Relaxed structures from a DFT study of C on N's site in AlN (P63mc)

They can include metastable forms and reference structures, such as a clean host or a free molecule. Learned potentials proposed many of the starting structures, and made any amorphous part.

A periodic cell (Al80CN79, net moment 1 μB), relaxed in HSE06:
160
Lattice="-12.4285 0 0 6.2142 -5.3817 9.9579 -1.5536 13.4542 0" pbc="T T T"
Al -12.446 1.799 0.006
Al -9.387 1.832 0.045
Al -3.095 1.799 0.001
Al -10.89 4.501 0.006
Al -7.771 4.484 0.001
Al -4.646 4.506 -0.001
Al -1.555 4.489 0.001
Al -12.436 7.174 0.001
Al -9.323 7.17 0.001
Al -6.212 7.171 0
Al -3.104 7.184 0.001
Al -10.886 9.841 0
Al -7.762 9.846 0.002
Al -4.661 9.867 0
Al -1.555 9.869 0
Al -12.429 12.56 0.001
Al -3.111 12.559 0.001
N -10.876 -0.895 1.902
N -7.77 -0.909 1.895
N -4.662 -0.898 1.898
N -1.557 -0.896 1.903
N -9.351 1.811 1.941
N -6.211 1.799 1.888
N -3.108 1.795 1.901
N -0.011 1.796 1.907
N -10.883 4.492 1.907
N -7.771 4.485 1.903
N -4.659 4.488 1.901
N -1.556 4.485 1.902
N -9.323 7.173 1.903
N -6.213 7.174 1.902
N -3.106 7.177 1.905
N -0.002 7.175 1.901
N -10.876 9.86 1.901
N -7.766 9.86 1.903
N -4.659 9.865 1.904
N -1.553 9.867 1.904
Al -10.89 0.897 2.503
Al -7.777 0.9 2.458
Al -4.662 0.895 2.484
Al -1.559 0.897 2.494
Al -9.329 3.602 2.504
Al -6.216 3.593 2.487
Al -3.108 3.588 2.49
Al -0.004 3.589 2.495
Al -10.878 6.282 2.494
Al -7.768 6.279 2.491
Al -4.661 6.279 2.49
Al -1.553 6.277 2.49
Al -9.32 8.967 2.491
Al -6.212 8.967 2.493
Al -3.106 8.97 2.492
Al 0 8.967 2.489
Al -10.88 11.656 2.488
Al -7.766 11.657 2.486
Al -4.663 11.66 2.489
Al -1.555 11.663 2.487
N -9.321 -1.795 4.387
N -6.213 -1.795 4.387
N -3.107 -1.798 4.393
N 0.001 -1.791 4.388
N -7.768 0.896 4.372
N -4.662 0.895 4.386
N -1.556 0.895 4.394
N 1.548 0.896 4.399
N -9.322 3.596 4.4
N -6.216 3.587 4.387
N -3.107 3.586 4.39
N 0 3.587 4.394
N -7.766 6.28 4.392
N -4.662 6.276 4.391
N -1.55 6.275 4.389
N 1.554 6.28 4.394
N -9.317 8.968 4.391
N -6.208 8.969 4.395
N -3.102 8.967 4.399
N 0.006 8.967 4.388
Al -7.766 -0.894 4.971
Al -4.661 -0.899 4.979
Al -1.554 -0.898 4.982
Al 1.556 -0.896 4.979
Al -9.32 1.795 4.97
Al -6.218 1.79 4.971
Al -3.11 1.791 4.979
Al -0.003 1.793 4.984
Al -7.766 4.487 4.982
Al -4.662 4.479 4.977
Al -1.554 4.48 4.98
Al 1.552 4.486 4.985
Al -9.319 7.175 4.982
Al -6.213 7.175 4.983
Al -3.104 7.164 4.969
Al 0.001 7.175 4.981
Al -7.764 9.867 4.98
Al -4.656 9.865 4.982
Al -1.541 9.871 4.966
Al 1.56 9.867 4.976
N -6.205 -3.588 6.88
N -3.088 -3.598 6.9
N 0.025 -3.581 6.867
N 3.118 -3.586 6.875
N -7.764 -0.896 6.874
N -4.657 -0.902 6.879
N -1.553 -0.9 6.882
N 1.562 -0.894 6.876
N -6.215 1.79 6.873
N -3.108 1.788 6.879
N 0 1.79 6.883
N 3.111 1.796 6.874
N -7.765 4.486 6.882
N -4.661 4.475 6.875
N -1.552 4.475 6.878
N 1.553 4.484 6.884
N -9.319 7.175 6.882
N -6.211 7.176 6.884
N -3.101 7.154 6.871
N 0.001 7.174 6.882
Al -3.063 8.949 7.407
Al -6.213 -1.794 7.469
Al -3.104 -1.793 7.484
Al 0.008 -1.783 7.465
Al 3.113 -1.792 7.466
Al -7.768 0.897 7.466
Al -4.663 0.894 7.467
Al -1.554 0.895 7.472
Al 1.559 0.9 7.465
Al -6.216 3.582 7.467
Al -3.108 3.581 7.468
Al 0.002 3.583 7.471
Al 3.109 3.588 7.467
Al -7.766 6.279 7.473
Al -4.666 6.266 7.467
Al -1.545 6.264 7.471
Al 1.556 6.278 7.473
Al -6.21 8.967 7.484
Al 0.018 8.969 7.467
Al 3.115 8.97 7.468
N -4.695 -4.479 9.378
C -1.577 -4.477 9.443
N 1.582 -4.479 9.363
N 4.659 -4.484 9.368
N -6.221 -1.789 9.371
N -3.131 -1.764 9.378
N 3.111 -1.79 9.368
N 0.022 -1.748 9.36
N -4.669 0.905 9.368
N -1.554 0.898 9.371
N 1.562 0.91 9.367
N 4.657 0.898 9.368
N -6.225 3.578 9.368
N -3.109 3.579 9.37
N 0.005 3.579 9.371
N 3.108 3.592 9.369
N -4.689 6.235 9.361
N -1.544 6.245 9.366
N -7.772 6.28 9.373
N 1.551 6.279 9.372
Al 0.055 -3.532 9.932
Al -3.128 7.097 9.94
Al -0.008 7.178 9.954

A periodic cell (Al80CN79, charge +1, net moment 2 μB), relaxed in HSE06:
160
Lattice="-12.4285 0 0 6.2142 -5.3817 9.9579 -1.5536 13.4542 0" pbc="T T T"
Al -12.441 1.801 0.001
Al -3.096 1.8 0.001
Al -9.418 1.905 0.037
Al -6.123 1.91 0.034
Al -10.894 4.515 0.002
Al -7.766 4.513 0.003
Al -4.64 4.517 0.001
Al -1.555 4.486 0
Al -12.437 7.174 0.002
Al -9.324 7.175 0.002
Al -6.208 7.176 0.001
Al -3.102 7.186 0.005
Al -10.89 9.83 0.003
Al -7.757 9.832 0.003
Al -4.659 9.868 0.004
Al -1.555 9.869 0.004
Al -9.329 12.398 0.02
Al -12.424 12.549 0.004
Al -6.223 12.551 0.003
Al -3.109 12.556 0.001
N -10.87 -0.897 1.9
N -7.769 -0.918 1.908
N -4.666 -0.897 1.9
N -1.554 -0.895 1.901
N -9.319 1.801 1.901
N -6.214 1.802 1.901
N -3.109 1.792 1.896
N 0.004 1.793 1.896
N -10.874 4.485 1.9
N -7.767 4.489 1.9
N -4.66 4.485 1.899
N -1.553 4.48 1.899
N -9.322 7.173 1.902
N -6.213 7.174 1.902
N -3.105 7.177 1.91
N -0.001 7.172 1.902
N -10.877 9.858 1.903
N -7.767 9.859 1.903
N -4.66 9.866 1.91
N -1.554 9.867 1.91
Al -10.882 0.89 2.496
Al -7.766 0.885 2.483
Al -4.654 0.891 2.495
Al -1.553 0.898 2.49
Al -9.318 3.607 2.504
Al -6.216 3.606 2.503
Al -3.106 3.588 2.49
Al 0.001 3.588 2.491
Al -10.875 6.28 2.494
Al -7.768 6.284 2.493
Al -4.662 6.279 2.489
Al -1.551 6.273 2.487
Al -9.322 8.964 2.494
Al -6.214 8.965 2.49
Al -3.107 8.97 2.494
Al 0 8.963 2.49
Al -10.884 11.647 2.501
Al -7.76 11.648 2.5
Al -4.66 11.664 2.486
Al -1.554 11.664 2.486
N -9.322 -1.797 4.394
N -6.214 -1.796 4.394
N -3.109 -1.787 4.389
N 0.002 -1.787 4.388
N -7.769 0.894 4.378
N -4.664 0.899 4.387
N -1.553 0.9 4.387
N 1.557 0.9 4.388
N -9.32 3.589 4.393
N -6.218 3.587 4.393
N -3.108 3.586 4.387
N 0.003 3.586 4.389
N -7.768 6.279 4.393
N -4.666 6.272 4.389
N -1.549 6.271 4.388
N 1.554 6.277 4.393
N -9.321 8.968 4.394
N -6.217 8.967 4.393
N -3.107 8.968 4.416
N 0.003 8.966 4.393
Al -7.768 -0.898 4.979
Al -4.665 -0.893 4.979
Al -1.553 -0.89 4.974
Al 1.558 -0.892 4.979
Al -9.318 1.795 4.981
Al -6.218 1.793 4.979
Al -3.107 1.794 4.978
Al 0.002 1.795 4.979
Al -7.769 4.487 4.986
Al -4.661 4.477 4.979
Al -1.552 4.476 4.977
Al 1.553 4.484 4.984
Al -9.322 7.173 4.982
Al -6.216 7.172 4.979
Al -3.107 7.151 4.951
Al 0.002 7.171 4.979
Al -7.771 9.864 4.981
Al -4.675 9.877 4.953
Al -1.538 9.877 4.952
Al 1.557 9.864 4.981
N -6.213 -3.588 6.883
N -3.113 -3.579 6.878
N 0.009 -3.577 6.875
N 3.106 -3.588 6.883
N -7.768 -0.897 6.879
N -4.663 -0.894 6.877
N -1.553 -0.893 6.876
N 1.558 -0.892 6.877
N -6.218 1.791 6.876
N -3.108 1.791 6.877
N 0.003 1.792 6.878
N 3.111 1.797 6.879
N -7.768 4.487 6.883
N -4.662 4.475 6.877
N -1.553 4.475 6.876
N 1.554 4.485 6.883
N -9.322 7.175 6.883
N -6.212 7.175 6.883
N -3.108 7.152 6.867
N -0.003 7.175 6.883
Al -3.105 8.96 7.265
Al -6.216 -1.791 7.466
Al -3.108 -1.773 7.461
Al 0.003 -1.772 7.461
Al 3.109 -1.791 7.466
Al -7.769 0.897 7.471
Al -4.664 0.902 7.465
Al -1.553 0.905 7.466
Al 1.559 0.904 7.467
Al -6.219 3.582 7.468
Al -3.108 3.582 7.467
Al 0.004 3.584 7.468
Al 3.108 3.59 7.472
Al -7.77 6.278 7.472
Al -4.672 6.26 7.465
Al -1.544 6.26 7.465
Al 1.555 6.277 7.471
Al -6.22 8.965 7.462
Al 0.006 8.965 7.462
Al 3.107 8.968 7.464
C -1.544 -4.551 9.417
N -4.649 -4.48 9.366
N 1.54 -4.478 9.366
N 4.66 -4.486 9.366
N -6.213 -1.792 9.368
N 3.106 -1.793 9.368
N -3.117 -1.747 9.361
N 0.014 -1.74 9.361
N -4.668 0.91 9.366
N -1.552 0.91 9.367
N 1.563 0.913 9.368
N 4.656 0.895 9.372
N -6.228 3.578 9.369
N -3.109 3.582 9.369
N 0.01 3.581 9.369
N 3.108 3.595 9.374
N -4.685 6.232 9.363
N -1.537 6.237 9.363
N -7.767 6.285 9.374
N 1.549 6.284 9.373

A periodic cell (Al80CN79, charge +2, net moment 1 μB), relaxed in HSE06:
160
Lattice="-12.4285 0 0 6.2142 -5.3817 9.9579 -1.5536 13.4542 0" pbc="T T T"
Al -7.742 4.487 0.004
Al -1.54 4.523 0.044
Al -7.764 9.874 0.03
Al -12.397 12.556 0.039
Al -9.231 1.814 0.055
Al -12.215 1.919 0.112
Al -10.815 4.543 0.051
N -1.54 -0.852 1.828
N -3.054 1.791 1.831
N -10.872 -0.893 1.92
N -7.772 -0.875 1.881
N -4.633 -0.877 1.866
N -9.282 1.809 1.941
N -6.179 1.79 1.895
N -10.848 4.489 1.935
N -7.745 4.478 1.901
N -4.64 4.477 1.891
N -1.55 4.496 1.927
N -9.321 7.156 1.904
N -6.197 7.159 1.88
N -3.11 7.186 1.897
N -0.007 7.177 1.892
N -10.9 9.876 1.898
N -4.643 9.892 1.871
N -1.57 9.887 1.879
N 0.043 1.817 1.956
N -7.776 9.867 2.051
Al -9.404 8.926 2.433
Al -6.135 8.93 2.426
Al -7.759 11.755 2.428
Al -10.837 0.902 2.519
Al -7.739 0.911 2.508
Al -4.622 0.907 2.479
Al -1.518 0.916 2.494
Al -9.297 3.598 2.518
Al -6.193 3.584 2.49
Al -3.091 3.589 2.491
Al 0.012 3.616 2.521
Al -10.894 6.272 2.485
Al -7.747 6.264 2.471
Al -4.646 6.266 2.491
Al -1.563 6.289 2.499
Al -3.107 8.977 2.484
Al -0.037 8.969 2.461
Al -10.871 11.678 2.479
Al -4.646 11.681 2.47
Al -1.553 11.674 2.479
Al -7.781 9.863 4.31
N -9.324 -1.774 4.37
N -6.218 -1.772 4.352
N -3.116 -1.796 4.376
N -0.02 -1.787 4.375
N -7.752 0.886 4.403
N -4.645 0.882 4.385
N -1.555 0.893 4.386
N 1.559 0.902 4.407
N -9.317 3.589 4.41
N -6.204 3.575 4.389
N -3.11 3.571 4.388
N -0.011 3.588 4.409
N -7.753 6.265 4.367
N -4.671 6.273 4.395
N -1.577 6.276 4.396
N 1.518 6.262 4.373
N -9.37 8.947 4.41
N -6.208 8.952 4.351
N -3.143 8.972 4.389
N -0.051 8.962 4.354
Al -9.333 7.094 4.895
Al 1.468 9.896 4.892
Al -7.769 -0.901 4.987
Al -4.664 -0.908 4.993
Al -1.567 -0.896 4.985
Al 1.537 -0.889 4.969
Al -9.31 1.79 4.985
Al -6.2 1.785 4.983
Al -3.104 1.787 4.994
Al -0.002 1.794 4.986
Al -7.754 4.468 4.975
Al -4.658 4.475 4.983
Al -1.565 4.481 4.987
Al 1.543 4.468 4.982
Al -6.219 7.171 4.981
Al -3.123 7.176 4.984
Al -0.028 7.171 4.963
Al -4.688 9.871 4.991
Al -1.594 9.872 4.962
N 2.981 -3.569 6.776
N -9.363 7.064 6.779
N -3.205 -3.601 6.898
N -0.059 -3.583 6.861
N -4.718 -0.961 6.901
N -7.762 -0.935 6.886
N -1.585 -0.909 6.883
N 1.536 -0.899 6.867
N -6.212 1.776 6.883
N -3.119 1.779 6.893
N -0.013 1.784 6.889
N 3.112 1.778 6.879
N -7.763 4.472 6.873
N -4.664 4.48 6.888
N -1.569 4.478 6.893
N 1.534 4.451 6.884
N -6.242 7.197 6.884
N -3.127 7.178 6.89
N -0.024 7.17 6.871
Al 2.87 8.837 7.087
Al 3.085 -1.791 7.436
Al 1.514 6.233 7.431
Al -7.775 6.26 7.435
Al -0.075 8.967 7.43
Al -3.132 -1.806 7.495
Al -0.018 -1.792 7.461
Al -7.769 0.887 7.469
Al -4.671 0.875 7.477
Al -1.562 0.885 7.474
Al 1.55 0.894 7.458
Al -6.214 3.573 7.465
Al -3.114 3.58 7.484
Al -0.021 3.573 7.477
Al 3.108 3.573 7.453
Al -4.675 6.274 7.469
Al -1.575 6.269 7.473
Al -3.15 8.973 7.467
Al -6.266 -1.78 7.628
Al -6.235 8.919 7.626
N -6.528 -3.768 7.706
C 5.05 -4.259 8.949
N 1.599 -4.47 9.329
N 3.138 -1.768 9.336
N -7.735 6.294 9.336
N 1.582 6.309 9.33
N -1.509 -4.474 9.363
N -3.087 -1.786 9.391
N 0.021 -1.791 9.361
N -4.643 0.921 9.373
N -1.544 0.898 9.373
N 1.565 0.902 9.358
N 4.662 0.908 9.367
N -6.212 3.591 9.365
N -3.094 3.6 9.407
N -0.004 3.603 9.399
N 3.112 3.597 9.352
N -4.652 6.28 9.369
N -1.538 6.279 9.395
N -4.537 -4.486 9.485
N -6.159 -1.688 9.485
Al 3.1 -3.52 9.904
Al 1.563 -0.883 9.949
Al 0.013 1.787 9.941
Al -4.668 4.491 9.947
Al 1.572 4.497 9.932
Al 4.663 4.483 9.939
Al 3.155 7.136 9.901
Al -3.103 7.19 9.942
Al 0.026 7.194 9.929
Al 0.033 -3.578 9.954
Al -6.212 1.798 9.952
Al -3.092 1.795 9.953
Al 3.111 1.804 9.951

A periodic cell (Al80CN79, charge +4, net moment 1 μB), relaxed in HSE06:
160
Lattice="-12.4285 0 0 6.2142 -5.3817 9.9579 -1.5536 13.4542 0" pbc="T T T"
Al -12.427 1.786 0.005
Al -6.211 1.79 0.016
Al -3.112 1.795 0.022
Al -4.661 4.478 0.003
Al -6.188 7.177 0.003
Al -3.133 7.178 0.003
Al -7.75 9.907 0.013
Al -4.661 9.877 0.021
Al -1.571 9.904 0.004
Al -12.429 12.571 0.001
Al -9.319 12.567 0.01
Al -6.207 12.57 0.031
Al -3.117 12.564 0.023
Al -10.874 6.484 1.617
N -9.248 7.248 1.788
N -0.072 7.247 1.789
N -10.875 -0.889 1.898
N -7.765 -0.898 1.912
N -4.654 -0.883 1.93
N -1.562 -0.895 1.919
N -9.332 1.805 1.905
N -6.213 1.796 1.923
N -3.106 1.8 1.926
N 0.01 1.805 1.909
N -7.788 4.489 1.904
N -4.66 4.487 1.904
N -1.532 4.49 1.904
N -6.211 7.176 1.898
N -3.11 7.177 1.898
N -10.877 9.871 1.88
N -7.757 9.894 1.912
N -4.661 9.877 1.918
N -1.563 9.888 1.896
Al -10.874 0.884 2.505
Al -7.756 0.881 2.494
Al -4.659 0.9 2.523
Al -1.568 0.883 2.501
Al -6.198 3.588 2.493
Al -3.123 3.591 2.496
N -10.875 4.776 2.457
Al -7.761 6.293 2.451
Al -4.66 6.281 2.476
Al -1.559 6.295 2.452
Al -9.312 9.009 2.45
Al -6.211 8.973 2.481
Al -3.107 8.976 2.48
Al -0.012 9.008 2.452
Al -10.879 11.665 2.481
Al -7.756 11.68 2.507
Al -4.667 11.663 2.518
Al -1.555 11.672 2.486
Al -9.183 3.5 2.588
Al -0.138 3.502 2.59
C -10.87 5.458 3.539
N -9.323 -1.81 4.382
N -6.197 -1.784 4.433
N -3.124 -1.801 4.442
N 0.001 -1.792 4.383
N -7.754 0.873 4.396
N -1.57 0.875 4.401
N 1.554 0.88 4.403
N -9.274 3.5 4.445
N -0.048 3.5 4.447
N -6.218 3.586 4.396
N -3.103 3.588 4.397
N -7.779 6.255 4.358
N -4.66 6.265 4.374
N -1.544 6.256 4.359
N -9.328 8.97 4.358
N -6.221 8.951 4.385
N -3.098 8.957 4.384
N 0.003 8.972 4.36
N -4.659 0.893 4.455
Al -7.779 -0.914 4.969
Al -4.656 -0.892 5.022
Al -1.551 -0.914 4.974
Al 1.556 -0.918 4.984
Al -9.299 1.705 5.017
Al -0.022 1.704 5.019
Al -6.224 1.796 4.985
Al -3.098 1.799 4.988
Al -7.753 4.468 5.01
Al -4.66 4.481 4.971
Al -1.568 4.471 5.013
Al -6.181 7.166 4.969
Al -3.141 7.17 4.969
Al -4.661 9.842 4.971
Al -7.744 9.881 4.963
Al -1.577 9.897 4.975
Al 1.551 9.871 4.984
Al 1.553 4.145 5.111
Al -9.058 7.324 5.061
Al -0.272 7.331 5.067
N -6.228 -3.619 6.86
N -3.103 -3.619 6.868
N 0.009 -3.602 6.873
N 3.107 -3.596 6.877
N -7.794 -0.903 6.864
N -1.528 -0.906 6.868
N 1.554 -0.905 6.882
N -6.233 1.813 6.91
N -3.088 1.814 6.913
N 0.011 1.788 6.897
N 3.097 1.789 6.895
N -7.783 4.498 6.884
N -4.66 4.498 6.864
N -1.537 4.498 6.887
N 1.553 4.476 6.901
N -9.34 7.164 6.856
N -6.227 7.168 6.864
N -3.092 7.166 6.864
N 0.015 7.168 6.859
N -4.662 -0.878 7.096
Al -3.016 -1.853 7.423
Al -6.307 -1.848 7.423
Al -4.661 1 7.418
Al -6.219 3.634 7.447
Al 0.018 -1.807 7.478
Al 3.09 -1.801 7.478
Al -7.794 0.88 7.457
Al -1.527 0.878 7.458
Al 1.554 0.879 7.488
Al -3.102 3.635 7.451
Al -0.02 3.573 7.508
Al 3.126 3.574 7.506
Al -7.759 6.273 7.495
Al -4.659 6.289 7.465
Al -1.562 6.273 7.5
Al 1.55 6.267 7.49
Al -6.215 8.958 7.468
Al -3.095 8.953 7.475
Al 0.008 8.987 7.499
Al 3.088 8.974 7.497
N -6.244 -1.807 9.347
N -3.079 -1.805 9.349
Al -4.661 -0.917 9.26
N -1.514 0.88 9.344
N 4.621 0.881 9.343
N -6.227 3.65 9.33
N -3.092 3.652 9.335
N -4.664 -4.471 9.366
N -1.552 -4.479 9.376
N 1.558 -4.484 9.381
N 4.658 -4.482 9.382
N 0.002 -1.802 9.378
N 3.107 -1.8 9.378
N 1.554 0.888 9.377
N 0 3.593 9.39
N 3.106 3.593 9.385
N -7.78 6.306 9.372
N -4.66 6.304 9.36
N -1.54 6.305 9.379
N 1.551 6.285 9.369
N -4.661 0.941 9.539
Al -6.359 1.89 9.843
Al -2.962 1.89 9.842
Al -4.662 4.519 9.937
Al -3.108 -3.596 9.955
Al -1.539 -0.903 9.953
Al 4.647 -0.9 9.955

A periodic cell (Al80CN79, charge +5), relaxed in HSE06:
160
Lattice="-12.4285 0 0 6.2142 -5.3817 9.9579 -1.5536 13.4542 0" pbc="T T T"
Al -9.26 1.789 0.002
Al -1.56 4.5 0.008
Al -9.313 7.185 0.045
Al -1.513 9.816 0.035
Al -10.864 9.861 0.006
Al -7.749 9.878 0.006
Al -12.29 12.539 0.037
Al -9.284 12.552 0.001
Al -6.261 12.605 0.02
Al -12.072 2.008 0.124
Al -3.411 1.97 0.12
Al -2.622 12.589 0.324
N -10.872 -0.895 1.917
N -7.746 -0.894 1.895
N -4.62 -0.89 1.882
N -9.326 1.776 1.891
N -6.195 1.782 1.889
N -3.095 1.786 1.902
N -0.016 1.762 1.884
N -10.892 4.444 1.892
N -7.758 4.457 1.888
N -4.656 4.48 1.892
N -1.565 4.477 1.894
N -6.188 7.191 1.884
N -3.117 7.194 1.886
N -0.029 7.173 1.897
N -10.878 9.881 1.931
N -7.749 9.883 1.928
N -4.644 9.91 1.858
N -1.556 9.878 1.916
N -1.509 -0.885 2.029
N -9.331 7.182 2.133
Al -10.979 6.217 2.45
Al -7.668 6.223 2.443
Al -9.314 9.058 2.447
Al -10.849 0.879 2.539
Al -7.755 0.897 2.498
Al -4.671 0.888 2.535
Al -9.308 3.569 2.48
Al -6.201 3.573 2.5
Al -3.112 3.616 2.527
Al -0.037 3.595 2.511
Al -4.647 6.279 2.491
Al -1.591 6.277 2.476
Al -6.183 8.973 2.475
Al -3.105 8.973 2.495
Al -0.015 8.963 2.474
Al -10.852 11.688 2.496
Al -7.746 11.689 2.49
Al -4.661 11.66 2.536
Al -1.565 0.926 2.578
Al -1.486 11.62 2.61
Al -9.329 7.122 4.273
N -9.322 -1.762 4.38
N -6.196 -1.767 4.381
N -3.105 -1.792 4.413
N -7.761 0.899 4.39
N -4.654 0.902 4.409
N -1.565 0.904 4.431
N 1.544 0.908 4.41
N -9.309 3.576 4.37
N -6.215 3.582 4.398
N -3.119 3.579 4.404
N -0.032 3.56 4.38
N 1.501 6.241 4.408
N -7.739 6.256 4.366
N -4.673 6.269 4.389
N -1.591 6.261 4.365
N -6.184 8.963 4.368
N -3.118 8.969 4.386
N -0.036 8.973 4.358
N 0.01 -1.792 4.457
N -9.325 8.959 4.603
Al 1.544 4.402 4.916
Al -0.076 7.188 4.909
Al -7.657 9.924 4.924
Al 1.438 9.93 4.917
Al -7.759 -0.882 4.98
Al -4.646 -0.876 5.011
Al -1.557 -0.892 5.023
Al 1.556 -0.874 5.017
Al -9.31 1.788 4.985
Al -6.214 1.795 4.998
Al -3.116 1.803 5.028
Al -0.012 1.784 5.021
Al -7.765 4.47 4.976
Al -4.668 4.479 4.994
Al -1.575 4.478 4.987
Al -6.207 7.171 4.971
Al -3.129 7.17 4.97
Al -4.645 9.868 4.994
Al -1.584 9.861 4.998
Al -9.338 8.981 6.69
N -6.2 -3.591 6.849
N 3.066 -3.579 6.829
N 1.533 4.387 6.806
N -0.083 7.193 6.801
N -3.119 -3.592 6.89
N -0.016 -3.588 6.885
N -7.768 -0.909 6.879
N -4.664 -0.893 6.907
N -1.563 -0.896 6.915
N 1.559 -0.897 6.899
N -6.216 1.791 6.899
N -3.112 1.796 6.921
N -0.016 1.77 6.91
N 3.114 1.787 6.88
N -7.785 4.508 6.885
N -4.666 4.481 6.901
N -1.564 4.481 6.892
N -6.247 7.177 6.88
N -3.133 7.178 6.87
Al 1.352 6.142 7.136
Al -6.22 -1.788 7.447
Al 3.108 -1.79 7.449
Al 3.11 3.568 7.448
N 2.918 7.219 7.413
Al -0.029 8.973 7.425
Al -3.11 -1.798 7.476
Al -0.002 -1.791 7.466
Al -7.768 0.891 7.467
Al -4.661 0.906 7.493
Al -1.57 0.891 7.505
Al 1.558 0.898 7.469
Al -0.033 3.55 7.461
Al -6.212 3.578 7.475
Al -3.115 3.583 7.498
Al -7.69 6.233 7.54
Al -4.658 6.271 7.46
Al -1.602 6.274 7.451
Al -6.213 8.964 7.45
Al -3.117 8.964 7.456
C 2.49 7.24 8.721
N 1.539 6.369 9.099
N 1.546 -4.483 9.337
N -4.653 -4.512 9.364
N -1.544 -4.503 9.357
N -6.211 -1.772 9.354
N -3.112 -1.808 9.382
N 0.011 -1.794 9.369
N 3.112 -1.79 9.354
N -4.643 0.919 9.421
N -1.562 0.907 9.429
N 1.559 0.919 9.363
N 4.658 0.894 9.368
N -6.195 3.576 9.382
N -3.088 3.583 9.431
N 0.016 3.616 9.364
N 3.125 3.622 9.351
N -7.606 6.229 9.421
N -4.598 6.264 9.366
N -1.513 6.282 9.36
Al -4.627 -0.859 9.95
Al 0.013 1.804 9.949
Al 3.111 1.799 9.949
Al 1.573 4.422 9.95
Al -0.043 -3.574 9.952
Al -1.546 -0.907 9.953
Al 1.531 -0.849 9.954
Al -6.225 1.789 9.953

A periodic cell (Al80CN79, charge -1), relaxed in HSE06:
160
Lattice="-12.4285 0 0 6.2142 -5.3817 9.9579 -1.5536 13.4542 0" pbc="T T T"
Al -12.427 1.797 0.002
Al -9.322 1.796 0.002
Al -6.216 1.796 0.003
Al -3.106 1.798 0.002
Al -7.772 4.487 0.004
Al -4.661 4.485 0.002
Al -1.55 4.486 0.002
Al -6.218 7.172 0.002
Al -3.104 7.172 0.002
Al -10.875 9.861 0.001
Al -7.772 9.862 0.001
Al -1.549 9.862 0.002
Al -12.428 12.556 0.003
Al -9.323 12.555 0.003
N -10.873 -0.899 1.903
N -7.769 -0.899 1.903
N -4.659 -0.896 1.89
N -1.555 -0.898 1.889
N -9.321 1.791 1.9
N -6.217 1.795 1.903
N -3.106 1.797 1.902
N 0.002 1.791 1.9
N -10.874 4.469 1.87
N -7.771 4.485 1.902
N -4.661 4.484 1.902
N -1.55 4.485 1.902
N -9.309 7.182 1.869
N -6.213 7.173 1.899
N -3.108 7.173 1.899
N -0.012 7.182 1.869
N -10.875 9.861 1.901
N -7.768 9.866 1.899
N -4.661 9.866 1.889
N -1.553 9.865 1.9
Al -10.874 0.896 2.491
Al -7.77 0.896 2.491
Al -4.66 0.897 2.483
Al -1.552 0.895 2.483
Al -9.331 3.592 2.498
Al -6.219 3.592 2.493
Al -3.102 3.592 2.493
Al 0.01 3.592 2.497
Al -10.875 6.278 2.514
Al -7.777 6.284 2.498
Al -4.661 6.28 2.491
Al -1.544 6.285 2.497
Al -9.321 8.957 2.498
Al -6.214 8.968 2.483
Al -3.108 8.968 2.484
Al 0 8.957 2.498
Al -10.875 11.652 2.493
Al -7.765 11.658 2.483
Al -4.661 11.659 2.478
Al -1.556 11.658 2.484
N -9.321 -1.8 4.392
N -6.206 -1.787 4.385
N -3.109 -1.793 4.382
N -0.008 -1.787 4.386
N -7.763 0.885 4.389
N -4.66 0.901 4.384
N -1.56 0.889 4.384
N 1.554 0.885 4.391
N -9.31 3.551 4.393
N -6.215 3.589 4.391
N -3.106 3.591 4.391
N -0.012 3.552 4.392
N -7.735 6.285 4.393
N -4.661 6.281 4.39
N -1.586 6.286 4.393
C 1.553 6.277 4.423
N -9.298 8.996 4.393
N -6.208 8.974 4.387
N -3.114 8.975 4.388
N -0.023 8.996 4.394
Al -7.766 -0.906 4.974
Al -4.658 -0.892 4.972
Al -1.558 -0.898 4.973
Al 1.553 -0.906 4.977
Al -9.318 1.78 4.98
Al -6.216 1.795 4.973
Al -3.105 1.798 4.971
Al -0.004 1.781 4.978
Al -7.782 4.492 4.974
Al -4.661 4.488 4.975
Al -1.54 4.493 4.974
Al 1.554 4.477 4.989
Al -9.316 7.178 4.989
Al -6.208 7.178 4.98
Al -3.114 7.179 4.98
Al -0.005 7.178 4.989
Al 1.554 9.848 4.976
Al -7.759 9.874 4.977
Al -4.662 9.869 4.975
Al -1.562 9.874 4.979
N -6.206 -3.582 6.88
N -3.107 -3.587 6.877
N -0.008 -3.58 6.884
N 3.108 -3.59 6.883
N -7.766 -0.902 6.874
N -4.658 -0.895 6.872
N -1.556 -0.899 6.874
N 1.553 -0.902 6.88
N -6.215 1.792 6.873
N -3.106 1.794 6.872
N -0.003 1.782 6.88
N 3.11 1.781 6.881
N 1.554 4.447 6.912
N -7.769 4.484 6.88
N -4.661 4.486 6.875
N -1.552 4.485 6.88
N -9.291 7.192 6.913
N -6.207 7.177 6.884
N -3.114 7.178 6.885
N -0.03 7.193 6.914
Al 1.554 6.277 7.4
Al -6.212 -1.793 7.465
Al -3.107 -1.794 7.464
Al -0.004 -1.791 7.47
Al 3.108 -1.797 7.466
Al -7.766 0.891 7.464
Al -4.66 0.899 7.46
Al -1.556 0.894 7.464
Al 1.553 0.894 7.469
Al -6.216 3.589 7.46
Al -3.106 3.59 7.46
Al -0.002 3.579 7.472
Al 3.109 3.579 7.472
Al -7.762 6.279 7.473
Al -4.661 6.278 7.471
Al -1.559 6.28 7.474
Al -6.213 8.969 7.469
Al -3.109 8.97 7.47
Al -0.006 8.974 7.474
Al 3.113 8.973 7.473
N 1.553 6.278 9.344
N -4.66 -4.485 9.37
N -1.555 -4.485 9.372
N 1.552 -4.475 9.377
N 4.662 -4.476 9.376
N -6.216 -1.794 9.36
N -3.105 -1.796 9.36
N -0.002 -1.791 9.371
N 3.108 -1.79 9.369
N -4.66 0.896 9.352
N -1.553 0.893 9.36
N 1.553 0.896 9.369
N 4.66 0.893 9.36
N -6.212 3.589 9.358
N -3.109 3.589 9.358
N -0.007 3.581 9.373
N 3.114 3.582 9.374
N -7.761 6.275 9.376
N -4.661 6.277 9.372
N -1.561 6.275 9.376
Al -6.214 1.793 9.949
Al -3.107 1.794 9.95
Al 1.553 4.487 9.938
Al 0.004 7.172 9.938
Al 3.103 7.172 9.938
Al -4.66 -0.897 9.951
